Relaxed structures: Fm-3m Ag(111) on P63mc MgTe(10-10)

14 cells of Ag(111) on 3 of MgTe(10-10), with [2-31] along [0001]; the film is strained by +3.3% and −2.6% in the plane and −0.1% along its normal. The learned potential PET-MAD placed the film on the substrate, for up to three pairs of terminations. DFT then relaxed up to 6 Å on each side of the interface, with the rest of the substrate held and the rest of the film rigid, and the same atoms of each slab alone.

The interface (Ag70Mg30Te30), relaxed in r2SCAN+rVV10:
130
Lattice="0 7.4361 0 -13.6631 0 0 0 0 43.2" pbc="T T F"
Te -9.111 4.424 7.014
Te -4.556 4.424 7.014
Te -0.002 4.424 7.014
Mg -13.662 6.939 7.874
Mg -9.107 6.939 7.874
Mg -4.553 6.939 7.874
Mg -11.387 3.749 8.437
Mg -6.833 3.749 8.437
Mg -2.278 3.749 8.437
Te -11.383 0.881 8.572
Te -6.829 0.881 8.572
Te -2.275 0.881 8.572
Te -11.386 4.636 11.142
Te -6.832 4.636 11.142
Te -2.277 4.636 11.142
Mg -11.387 7.42 11.233
Mg -6.833 7.42 11.233
Mg -2.279 7.42 11.233
Te -9.109 0.947 12.487
Te -4.554 0.947 12.487
Te 0 0.947 12.487
Mg -9.109 3.738 12.487
Mg -4.554 3.738 12.487
Mg 0 3.738 12.487
Mg -9.109 0.02 15.116
Mg -4.554 0.02 15.116
Mg 0 0.02 15.116
Te -9.109 4.665 15.116
Te -4.554 4.665 15.116
Te 0 4.665 15.116
Te -11.386 0.947 16.431
Te -6.832 0.947 16.431
Te -2.277 0.947 16.431
Mg -11.386 3.738 16.431
Mg -6.832 3.738 16.431
Mg -2.277 3.738 16.431
Mg -11.386 0.02 19.06
Mg -6.832 0.02 19.06
Mg -2.277 0.02 19.06
Te -11.386 4.665 19.06
Te -6.832 4.665 19.06
Te -2.277 4.665 19.06
Te -4.555 0.941 20.356
Te -9.106 0.965 20.364
Te -0.001 0.951 20.357
Mg -4.553 3.732 20.368
Mg -0.001 3.741 20.374
Mg -9.11 3.753 20.37
Mg -4.565 7.371 22.942
Mg -13.655 0 22.968
Mg -9.121 0.091 23.009
Te -4.554 4.608 23.011
Te -9.084 4.745 22.983
Te -0.062 4.664 23.004
Te -11.427 1.115 24.207
Te -2.297 0.857 24.254
Te -6.784 0.985 24.265
Mg -6.851 3.822 24.412
Mg -11.384 3.984 24.354
Mg -2.305 3.733 24.456
Ag -9.658 5.517 26.746
Ag -12.536 6.064 26.735
Ag -1.848 6.632 26.698
Ag -7.717 0.215 26.825
Ag -13.526 1.331 26.817
Ag -5.746 2.426 26.824
Ag -8.648 2.945 26.845
Ag -3.799 4.547 26.797
Ag -4.777 7.183 26.825
Ag -10.605 0.764 26.856
Ag -2.801 1.931 26.851
Ag -0.833 4.028 26.858
Ag -6.705 5.046 26.882
Ag -11.587 3.455 26.977
Ag -3.159 0.194 29.134
Ag -9.03 1.246 29.141
Ag -0.252 7.077 29.093
Ag -6.1 0.72 29.159
Ag -11.961 1.758 29.196
Ag -1.201 2.309 29.174
Ag -4.15 2.837 29.163
Ag -7.064 3.366 29.204
Ag -9.975 3.896 29.218
Ag -12.941 4.445 29.221
Ag -2.206 4.989 29.164
Ag -5.111 5.516 29.186
Ag -8.07 6.041 29.165
Ag -10.983 6.544 29.153
Ag -12.321 0.105 31.514
Ag -1.585 0.637 31.514
Ag -4.513 1.168 31.514
Ag -7.441 1.699 31.514
Ag -10.369 2.23 31.514
Ag -13.296 2.761 31.514
Ag -2.561 3.292 31.514
Ag -5.489 3.824 31.514
Ag -8.417 4.355 31.514
Ag -11.345 4.886 31.514
Ag -0.609 5.417 31.514
Ag -3.537 5.948 31.514
Ag -6.465 6.479 31.514
Ag -9.393 7.01 31.514
Ag -7.801 0.041 33.848
Ag -10.729 0.573 33.848
Ag -13.657 1.104 33.848
Ag -2.921 1.635 33.848
Ag -5.849 2.166 33.848
Ag -8.777 2.697 33.848
Ag -11.705 3.228 33.848
Ag -0.97 3.759 33.848
Ag -3.897 4.291 33.848
Ag -6.825 4.822 33.848
Ag -9.753 5.353 33.848
Ag -12.681 5.884 33.848
Ag -1.946 6.415 33.848
Ag -4.873 6.946 33.848
Ag -6.212 0.516 36.202
Ag -9.14 1.048 36.202
Ag -12.067 1.579 36.202
Ag -1.332 2.11 36.202
Ag -4.26 2.641 36.202
Ag -7.188 3.172 36.202
Ag -10.116 3.703 36.202
Ag -13.043 4.235 36.202
Ag -2.308 4.766 36.202
Ag -5.236 5.297 36.202
Ag -8.164 5.828 36.202
Ag -11.091 6.359 36.202
Ag -0.356 6.89 36.202
Ag -3.284 7.422 36.202

The strained slab of Fm-3m Ag(111) alone (Ag70), relaxed in r2SCAN+rVV10:
70
Lattice="0 7.4361 0 -13.6631 0 0 0 0 22.4" pbc="T T F"
Ag -7.694 0.267 6.513
Ag -10.619 0.795 6.513
Ag -13.55 1.325 6.512
Ag -2.815 1.856 6.513
Ag -5.742 2.389 6.513
Ag -8.672 2.923 6.516
Ag -11.597 3.451 6.513
Ag -0.861 3.981 6.513
Ag -3.789 4.512 6.513
Ag -6.718 5.046 6.511
Ag -9.645 5.577 6.512
Ag -12.572 6.107 6.514
Ag -1.836 6.636 6.512
Ag -4.764 7.168 6.513
Ag -3.17 0.2 8.865
Ag -6.098 0.731 8.864
Ag -9.028 1.261 8.866
Ag -11.956 1.793 8.863
Ag -1.218 2.324 8.864
Ag -4.146 2.855 8.865
Ag -7.076 3.385 8.865
Ag -10.002 3.919 8.863
Ag -12.931 4.449 8.864
Ag -2.196 4.981 8.864
Ag -5.123 5.511 8.864
Ag -8.049 6.043 8.863
Ag -10.978 6.574 8.865
Ag -0.244 7.105 8.865
Ag -12.316 0.131 11.201
Ag -1.581 0.662 11.201
Ag -4.509 1.193 11.201
Ag -7.437 1.724 11.201
Ag -10.364 2.256 11.201
Ag -13.292 2.787 11.201
Ag -2.557 3.318 11.201
Ag -5.485 3.849 11.201
Ag -8.413 4.38 11.201
Ag -11.34 4.911 11.201
Ag -0.605 5.442 11.201
Ag -3.533 5.973 11.201
Ag -6.461 6.505 11.201
Ag -9.389 7.036 11.201
Ag -7.797 0.067 13.535
Ag -10.725 0.598 13.535
Ag -13.652 1.129 13.535
Ag -2.917 1.66 13.535
Ag -5.845 2.191 13.535
Ag -8.773 2.723 13.535
Ag -11.701 3.254 13.535
Ag -0.965 3.785 13.535
Ag -3.893 4.316 13.535
Ag -6.821 4.847 13.535
Ag -9.749 5.378 13.535
Ag -12.677 5.909 13.535
Ag -1.941 6.441 13.535
Ag -4.869 6.972 13.535
Ag -3.28 0.011 15.889
Ag -6.207 0.542 15.889
Ag -9.135 1.073 15.889
Ag -12.063 1.604 15.889
Ag -1.328 2.135 15.889
Ag -4.256 2.667 15.889
Ag -7.183 3.198 15.889
Ag -10.111 3.729 15.889
Ag -13.039 4.26 15.889
Ag -2.304 4.791 15.889
Ag -5.231 5.322 15.889
Ag -8.159 5.854 15.889
Ag -11.087 6.385 15.889
Ag -0.352 6.916 15.889
